Relaxed structures: Pm-3m PrHg(111) on P63/mmc Ru(10-11)

2 cells of PrHg(111) on 4 of Ru(10-11), with [10-1] along [1-210]; the film is strained by +3.9% and −0.2% in the plane and −1.4% along its normal. The learned potential PET-MAD placed the film on the substrate, for up to three pairs of terminations. DFT then relaxed up to 6 Å on each side of the interface, with the rest of the substrate held and the rest of the film rigid, and the same atoms of each slab alone.

The interface (12 Hg, 12 Pr and 48 Ru atoms), relaxed in r2SCAN+rVV10:
72
Lattice="-5.3983 0 0 0 -9.7305 0 0 0 38.4" pbc="T T F"
Ru -2.7 -5.038 7.282
Ru -0.001 -5.038 7.282
Ru -4.05 -0.173 7.282
Ru -1.351 -0.173 7.282
Ru -4.049 -7.259 7.566
Ru -1.35 -7.259 7.566
Ru -2.699 -2.393 7.566
Ru 0 -2.393 7.566
Ru -2.701 -8.813 9.238
Ru -0.002 -8.813 9.238
Ru -4.051 -3.947 9.238
Ru -1.352 -3.947 9.238
Ru -2.7 -6.187 9.542
Ru 0 -6.187 9.542
Ru -4.049 -1.321 9.542
Ru -1.35 -1.321 9.542
Ru -4.049 -7.674 11.291
Ru -1.35 -7.674 11.291
Ru -2.7 -2.808 11.291
Ru -0.001 -2.808 11.291
Ru -4.049 -5.054 11.628
Ru -1.35 -5.054 11.628
Ru -2.7 -0.189 11.628
Ru 0 -0.189 11.628
Ru -2.7 -6.554 13.327
Ru -0.001 -6.551 13.328
Ru -4.048 -1.674 13.317
Ru -1.351 -1.674 13.317
Ru -2.7 -3.921 13.646
Ru -4.043 -8.782 13.682
Ru -1.358 -8.782 13.682
Ru -0.001 -3.912 13.666
Ru -4.016 -5.399 15.367
Ru -1.384 -5.399 15.367
Ru -2.7 -0.506 15.407
Ru -0.001 -0.533 15.357
Ru -4.016 -2.747 15.7
Ru -1.384 -2.747 15.7
Ru -2.7 -7.642 15.804
Ru -0.002 -7.625 15.754
Ru -0.001 -4.301 17.189
Ru -4.082 -9.176 17.403
Ru -1.319 -9.175 17.404
Ru -2.7 -4.297 17.408
Ru -0.001 -1.696 17.676
Ru -4.085 -6.496 17.794
Ru -1.318 -6.496 17.795
Ru -2.7 -1.698 17.775
Pr -2.705 -8.403 19.653
Pr -0.009 -3.782 19.684
Hg -2.707 -5.284 20.049
Hg -0.007 -0.299 20.019
Pr -2.708 -1.927 20.747
Pr -0.008 -6.89 21.029
Hg -2.709 -8.358 22.687
Hg -0.011 -3.454 22.659
Pr -2.709 -5.121 23.287
Pr -0.009 -0.351 23.271
Hg -0.011 -6.8 24.559
Hg -2.71 -1.934 24.559
Pr -2.71 -8.421 25.648
Pr -0.011 -3.556 25.648
Hg -2.712 -5.194 26.824
Hg -0.013 -0.329 26.824
Pr -0.017 -6.838 27.845
Pr -2.716 -1.973 27.845
Hg -2.716 -8.478 29.106
Hg -0.017 -3.612 29.106
Pr -2.717 -5.26 30.119
Pr -0.018 -0.395 30.119
Hg -0.018 -6.953 30.997
Hg -2.717 -2.088 30.997

The strained slab of Pm-3m PrHg(111) alone (12 Hg and 12 Pr atoms), relaxed in r2SCAN+rVV10:
24
Lattice="-5.3983 0 0 0 -9.7305 0 0 0 25.6" pbc="T T F"
Pr -2.726 -8.446 7.074
Pr -0.025 -3.572 7.079
Hg -2.724 -5.254 7.791
Hg -0.026 -0.383 7.798
Pr -0.024 -6.8 9.081
Pr -2.724 -1.939 9.081
Hg -2.722 -8.444 10.158
Hg -0.023 -3.578 10.163
Pr -2.72 -5.247 11.216
Pr -0.02 -0.37 11.222
Hg -0.018 -6.924 12.297
Hg -2.718 -2.059 12.297
Pr -2.718 -8.546 13.386
Pr -0.018 -3.681 13.386
Hg -2.72 -5.319 14.562
Hg -0.021 -0.454 14.562
Pr -0.025 -6.963 15.582
Pr -2.724 -2.098 15.582
Hg -2.724 -8.603 16.844
Hg -0.025 -3.737 16.844
Pr -2.725 -5.385 17.857
Pr -0.026 -0.52 17.857
Hg -0.026 -7.078 18.735
Hg -2.725 -2.213 18.735

The interface (12 Hg, 12 Pr and 48 Ru atoms), relaxed in r2SCAN+rVV10:
72
Lattice="-5.3983 0 0 0 -9.7305 0 0 0 38.4" pbc="T T F"
Ru -2.7 -5.038 7.16
Ru -0.001 -5.038 7.16
Ru -4.05 -0.173 7.16
Ru -1.351 -0.173 7.16
Ru -4.049 -7.259 7.444
Ru -1.35 -7.259 7.444
Ru -2.699 -2.393 7.444
Ru 0 -2.393 7.444
Ru -2.701 -8.813 9.116
Ru -0.002 -8.813 9.116
Ru -4.051 -3.947 9.116
Ru -1.352 -3.947 9.116
Ru -2.7 -6.187 9.42
Ru 0 -6.187 9.42
Ru -4.049 -1.321 9.42
Ru -1.35 -1.321 9.42
Ru -4.049 -7.674 11.169
Ru -1.35 -7.674 11.169
Ru -2.7 -2.808 11.169
Ru -0.001 -2.808 11.169
Ru -4.049 -5.054 11.506
Ru -1.35 -5.054 11.506
Ru -2.7 -0.189 11.506
Ru 0 -0.189 11.506
Ru -2.702 -6.538 13.196
Ru 0 -6.536 13.198
Ru -4.047 -1.673 13.196
Ru -1.351 -1.671 13.198
Ru -4.045 -8.783 13.548
Ru -2.704 -3.918 13.548
Ru -1.351 -8.785 13.553
Ru -5.397 -3.92 13.553
Ru -4.055 -5.407 15.274
Ru -1.347 -5.406 15.257
Ru -2.693 -0.542 15.274
Ru -0.002 -0.541 15.257
Ru -5.385 -7.655 15.607
Ru -2.704 -7.619 15.595
Ru -4.044 -2.753 15.595
Ru -1.363 -2.79 15.607
Ru -1.34 -9.168 17.244
Ru -0.009 -4.303 17.244
Ru -4.036 -9.171 17.263
Ru -2.711 -4.306 17.263
Ru -4.078 -6.512 17.614
Ru -1.304 -6.547 17.558
Ru -0.045 -1.683 17.558
Ru -2.669 -1.647 17.614
Hg -2.556 -8.053 19.493
Hg -4.188 -3.188 19.493
Pr -1.555 -4.867 19.922
Pr -5.187 -0.001 19.922
Hg -4.503 -6.583 21.332
Hg -2.236 -1.72 21.331
Pr -1.969 -8.25 22.519
Pr -4.768 -3.384 22.519
Hg -2.079 -5.032 23.48
Hg -4.657 -0.166 23.48
Pr -4.717 -6.643 24.583
Pr -2.018 -1.778 24.583
Hg -2.018 -8.265 25.672
Hg -4.717 -3.4 25.672
Pr -2.02 -5.054 26.807
Pr -4.719 -0.189 26.807
Hg -4.72 -6.695 27.966
Hg -2.021 -1.83 27.966
Pr -2.025 -8.353 29.054
Pr -4.724 -3.487 29.054
Hg -2.028 -5.119 30.362
Hg -4.727 -0.254 30.362
Pr -4.727 -6.778 31.122
Pr -2.028 -1.913 31.122

The strained slab of Pm-3m PrHg(111) alone (12 Hg and 12 Pr atoms), relaxed in r2SCAN+rVV10:
24
Lattice="-5.3983 0 0 0 -9.7305 0 0 0 25.6" pbc="T T F"
Hg -2.008 -8.234 7.039
Hg -4.703 -3.369 7.038
Pr -2.004 -5.052 7.878
Pr -4.706 -0.186 7.878
Hg -4.704 -6.694 8.839
Hg -2.006 -1.828 8.839
Pr -2.003 -8.31 10.101
Pr -4.705 -3.446 10.101
Hg -2.004 -5.091 11.076
Hg -4.702 -0.226 11.076
Pr -4.702 -6.724 12.194
Pr -2.002 -1.858 12.194
Hg -2.002 -8.345 13.283
Hg -4.702 -3.48 13.283
Pr -2.005 -5.135 14.418
Pr -4.704 -0.27 14.418
Hg -4.704 -6.776 15.578
Hg -2.005 -1.91 15.578
Pr -2.01 -8.433 16.665
Pr -4.709 -3.568 16.665
Hg -2.013 -5.2 17.973
Hg -4.712 -0.335 17.973
Pr -4.712 -6.859 18.733
Pr -2.013 -1.993 18.733
